Relaxed structures: Fm-3m LiF(100) on Fm-3m Ar(100)

9 cells of LiF(100) on 5 of Ar(100), with [01-1] along [01-3]; the film is strained by −2.7% and −2.7% in the plane and +2.2% along its normal. The learned potential PET-MAD placed the film on the substrate, for up to three pairs of terminations. DFT then relaxed up to 6 Å on each side of the interface, with the rest of the substrate held and the rest of the film rigid, and the same atoms of each slab alone.

The interface (35 Ar, 81 F and 81 Li atoms), relaxed in r2SCAN+rVV10:
197
Lattice="3.6603 7.3206 0 -7.3206 3.6603 0 0 0 50.4" pbc="T T F"
Ar -3.716 3.652 7.071
Ar -0.056 3.652 7.071
Ar -3.716 7.312 7.071
Ar -0.056 7.312 7.071
Ar 3.604 7.312 7.071
Ar -1.859 1.823 9.811
Ar -5.52 5.484 9.811
Ar -1.859 5.484 9.811
Ar 1.801 5.484 9.811
Ar -1.859 9.144 9.811
Ar 0 0 12.539
Ar -3.66 3.66 12.539
Ar 0 3.66 12.539
Ar -3.66 7.321 12.539
Ar 0 7.321 12.539
Ar -1.83 1.83 15.127
Ar -5.49 5.49 15.127
Ar -1.83 5.49 15.127
Ar 1.83 5.49 15.127
Ar -1.83 9.151 15.127
Ar 0 0 17.715
Ar -3.66 3.66 17.715
Ar 0 3.66 17.715
Ar -3.66 7.321 17.715
Ar 0 7.321 17.715
Ar -1.72 1.829 20.494
Ar -5.375 5.49 20.515
Ar -1.707 5.49 20.527
Ar 1.955 5.487 20.526
Ar -1.722 9.146 20.525
Ar -3.475 3.638 23.326
Ar -7.108 3.697 23.371
Ar 0.181 3.675 23.351
Ar -3.455 7.33 23.393
Ar 0.227 7.308 23.352
F 0.312 2.436 27.02
F -2.129 3.656 27.02
F -4.569 4.877 27.02
F 1.532 4.876 27.02
F -0.909 6.097 27.02
F -3.349 7.317 27.025
F 2.752 7.317 27.02
F 0.311 8.537 27.02
F -2.129 9.757 27.02
Li -1.519 1.826 27.08
Li -3.959 3.046 27.08
Li -6.399 4.267 27.08
Li -0.299 4.266 27.08
Li -2.739 5.487 27.083
Li -5.179 6.706 27.082
Li 0.921 6.707 27.08
Li -1.519 7.927 27.083
Li -3.959 9.147 27.083
F -1.519 1.826 29.076
Li 0.311 2.436 29.067
F -3.959 3.046 29.076
Li -2.129 3.656 29.067
F -6.399 4.266 29.076
F -0.299 4.267 29.076
Li -4.569 4.876 29.068
Li 1.531 4.877 29.068
F -2.739 5.486 29.076
Li -0.908 6.097 29.068
F -5.179 6.707 29.076
F 0.921 6.707 29.076
Li -3.349 7.317 29.068
Li 2.752 7.317 29.067
F -1.519 7.927 29.076
Li 0.312 8.537 29.067
F -3.959 9.147 29.076
Li -2.129 9.757 29.068
Li -1.519 1.826 31.107
F 0.311 2.436 31.104
Li -3.959 3.046 31.107
F -2.129 3.656 31.104
Li -6.399 4.267 31.107
Li -0.299 4.266 31.107
F -4.569 4.877 31.104
F 1.531 4.877 31.104
Li -2.739 5.487 31.107
F -0.909 6.097 31.104
Li -5.179 6.707 31.107
Li 0.921 6.707 31.107
F -3.349 7.317 31.104
F 2.751 7.317 31.104
Li -1.519 7.927 31.107
F 0.311 8.537 31.104
Li -3.959 9.147 31.107
F -2.129 9.757 31.104
F -1.519 1.826 33.132
Li 0.311 2.436 33.132
F -3.959 3.046 33.132
Li -2.129 3.657 33.132
F -6.399 4.266 33.132
F -0.299 4.266 33.132
Li -4.569 4.877 33.132
Li 1.531 4.877 33.132
F -2.739 5.487 33.132
Li -0.909 6.097 33.132
F -5.179 6.707 33.132
F 0.921 6.707 33.132
Li -3.349 7.317 33.132
Li 2.751 7.317 33.132
F -1.519 7.927 33.132
Li 0.311 8.537 33.132
F -3.959 9.147 33.132
Li -2.129 9.757 33.132
Li -1.519 1.826 35.159
F 0.311 2.436 35.159
Li -3.959 3.046 35.159
F -2.129 3.657 35.159
Li -6.399 4.266 35.159
Li -0.299 4.266 35.159
F -4.569 4.877 35.159
F 1.531 4.877 35.159
Li -2.739 5.487 35.159
F -0.909 6.097 35.159
Li -5.179 6.707 35.159
Li 0.921 6.707 35.159
F -3.349 7.317 35.159
F 2.751 7.317 35.159
Li -1.519 7.927 35.159
F 0.311 8.537 35.159
Li -3.959 9.147 35.159
F -2.129 9.757 35.159
F -1.519 1.826 37.185
Li 0.311 2.436 37.185
F -3.959 3.046 37.185
Li -2.129 3.657 37.185
F -6.399 4.266 37.185
F -0.299 4.266 37.185
Li -4.569 4.877 37.185
Li 1.531 4.877 37.185
F -2.739 5.487 37.185
Li -0.909 6.097 37.185
F -5.179 6.707 37.185
F 0.921 6.707 37.185
Li -3.349 7.317 37.185
Li 2.751 7.317 37.185
F -1.519 7.927 37.185
Li 0.311 8.537 37.185
F -3.959 9.147 37.185
Li -2.129 9.757 37.185
Li -1.519 1.826 39.211
F 0.311 2.436 39.211
Li -3.959 3.046 39.211
F -2.129 3.657 39.211
Li -6.399 4.266 39.211
Li -0.299 4.266 39.211
F -4.569 4.877 39.211
F 1.531 4.877 39.211
Li -2.739 5.487 39.211
F -0.909 6.097 39.211
Li -5.179 6.707 39.211
Li 0.921 6.707 39.211
F -3.349 7.317 39.211
F 2.751 7.317 39.211
Li -1.519 7.927 39.211
F 0.311 8.537 39.211
Li -3.959 9.147 39.211
F -2.129 9.757 39.211
F -1.516 1.827 41.244
F -3.957 3.047 41.244
F -6.397 4.267 41.244
F -0.296 4.267 41.244
F -2.736 5.487 41.244
F -5.177 6.707 41.244
F 0.924 6.707 41.244
F -1.516 7.927 41.244
F -3.957 9.147 41.244
Li 0.314 2.437 41.25
Li -2.126 3.657 41.25
Li -4.566 4.877 41.25
Li 1.534 4.877 41.25
Li -0.906 6.097 41.25
Li -3.346 7.317 41.25
Li 2.755 7.317 41.25
Li 0.314 8.537 41.25
Li -2.126 9.758 41.25
Li -1.516 1.825 43.225
Li -3.957 3.045 43.225
Li -6.397 4.265 43.225
Li -0.296 4.265 43.225
Li -2.737 5.485 43.225
Li -5.177 6.706 43.225
Li 0.924 6.706 43.225
Li -1.516 7.926 43.225
Li -3.957 9.146 43.225
F 0.315 2.437 43.306
F -2.125 3.658 43.306
F -4.566 4.878 43.306
F 1.535 4.878 43.306
F -0.905 6.098 43.306
F -3.345 7.318 43.306
F 2.755 7.318 43.306
F 0.315 8.538 43.306
F -2.125 9.758 43.306

The strained slab of Fm-3m LiF(100) alone (81 F and 81 Li atoms), relaxed in r2SCAN+rVV10:
162
Lattice="3.6603 7.3206 0 -7.3206 3.6603 0 0 0 30.24" pbc="T T F"
Li -1.52 1.826 7.049
F 0.312 2.437 6.99
Li -3.958 3.046 7.048
F -2.129 3.656 6.989
Li -6.399 4.266 7.049
Li -0.299 4.265 7.048
F -4.569 4.877 6.99
F 1.532 4.877 6.99
Li -2.74 5.485 7.05
F -0.909 6.097 6.991
Li -5.179 6.706 7.048
Li 0.923 6.707 7.05
F -3.349 7.317 6.991
F 2.752 7.317 6.989
Li -1.519 7.927 7.048
F 0.312 8.537 6.99
Li -3.959 9.148 7.048
F -2.128 9.757 6.989
F -1.519 1.827 9.039
Li 0.31 2.437 9.027
F -3.959 3.047 9.039
Li -2.13 3.656 9.032
F -6.4 4.267 9.039
F -0.299 4.267 9.038
Li -4.57 4.876 9.029
Li 1.531 4.876 9.026
F -2.74 5.487 9.039
Li -0.91 6.096 9.023
F -5.18 6.707 9.039
F 0.921 6.707 9.039
Li -3.351 7.317 9.023
Li 2.75 7.317 9.032
F -1.519 7.927 9.038
Li 0.311 8.537 9.027
F -3.959 9.148 9.039
Li -2.13 9.757 9.027
Li -1.52 1.827 11.069
F 0.31 2.437 11.067
Li -3.962 3.046 11.068
F -2.13 3.657 11.066
Li -6.401 4.267 11.066
Li -0.3 4.268 11.068
F -4.57 4.877 11.066
F 1.53 4.877 11.067
Li -2.74 5.489 11.065
F -0.91 6.097 11.067
Li -5.181 6.708 11.065
Li 0.918 6.707 11.065
F -3.35 7.318 11.067
F 2.75 7.318 11.066
Li -1.521 7.927 11.065
F 0.31 8.538 11.067
Li -3.96 9.147 11.068
F -2.13 9.758 11.067
F -1.521 1.828 13.095
Li 0.309 2.438 13.095
F -3.961 3.048 13.095
Li -2.131 3.658 13.095
F -6.401 4.268 13.095
F -0.301 4.268 13.095
Li -4.571 4.878 13.095
Li 1.529 4.878 13.095
F -2.741 5.488 13.095
Li -0.911 6.098 13.095
F -5.181 6.708 13.095
F 0.919 6.708 13.095
Li -3.351 7.318 13.095
Li 2.749 7.318 13.095
F -1.521 7.928 13.095
Li 0.309 8.538 13.095
F -3.961 9.148 13.095
Li -2.131 9.758 13.095
Li -1.521 1.828 15.121
F 0.309 2.438 15.121
Li -3.961 3.048 15.121
F -2.131 3.658 15.121
Li -6.401 4.268 15.121
Li -0.301 4.268 15.121
F -4.571 4.878 15.121
F 1.529 4.878 15.121
Li -2.741 5.488 15.121
F -0.911 6.098 15.121
Li -5.181 6.708 15.121
Li 0.919 6.708 15.121
F -3.351 7.318 15.121
F 2.749 7.318 15.121
Li -1.521 7.928 15.121
F 0.309 8.538 15.121
Li -3.961 9.148 15.121
F -2.131 9.758 15.121
F -1.521 1.828 17.147
Li 0.309 2.438 17.147
F -3.961 3.048 17.147
Li -2.131 3.658 17.147
F -6.401 4.268 17.147
F -0.301 4.268 17.147
Li -4.571 4.878 17.147
Li 1.529 4.878 17.147
F -2.741 5.488 17.147
Li -0.911 6.098 17.147
F -5.181 6.708 17.147
F 0.919 6.708 17.147
Li -3.351 7.318 17.147
Li 2.749 7.318 17.147
F -1.521 7.928 17.147
Li 0.309 8.538 17.147
F -3.961 9.148 17.147
Li -2.131 9.758 17.147
Li -1.521 1.828 19.174
F 0.309 2.438 19.174
Li -3.961 3.048 19.174
F -2.131 3.658 19.174
Li -6.401 4.268 19.174
Li -0.301 4.268 19.174
F -4.571 4.878 19.174
F 1.529 4.878 19.174
Li -2.741 5.488 19.174
F -0.911 6.098 19.174
Li -5.181 6.708 19.174
Li 0.919 6.708 19.174
F -3.351 7.318 19.174
F 2.749 7.318 19.174
Li -1.521 7.928 19.174
F 0.309 8.538 19.174
Li -3.961 9.148 19.174
F -2.131 9.758 19.174
F -1.518 1.828 21.207
Li 0.312 2.438 21.213
F -3.958 3.048 21.207
Li -2.128 3.658 21.213
F -6.399 4.268 21.207
F -0.298 4.268 21.207
Li -4.568 4.878 21.213
Li 1.533 4.878 21.213
F -2.738 5.488 21.207
Li -0.908 6.098 21.213
F -5.179 6.708 21.207
F 0.922 6.708 21.207
Li -3.348 7.319 21.213
Li 2.753 7.319 21.213
F -1.518 7.928 21.207
Li 0.312 8.539 21.213
F -3.958 9.149 21.207
Li -2.128 9.759 21.213
Li -1.518 1.827 23.188
Li -3.959 3.047 23.188
Li -6.399 4.267 23.188
Li -0.298 4.267 23.188
Li -2.739 5.487 23.188
Li -5.179 6.707 23.188
Li 0.922 6.707 23.188
Li -1.518 7.927 23.188
Li -3.959 9.147 23.188
F 0.313 2.439 23.269
F -2.127 3.659 23.269
F -4.567 4.879 23.269
F 1.533 4.879 23.269
F -0.907 6.099 23.269
F -3.347 7.319 23.269
F 2.753 7.319 23.269
F 0.313 8.539 23.269
F -2.127 9.759 23.269
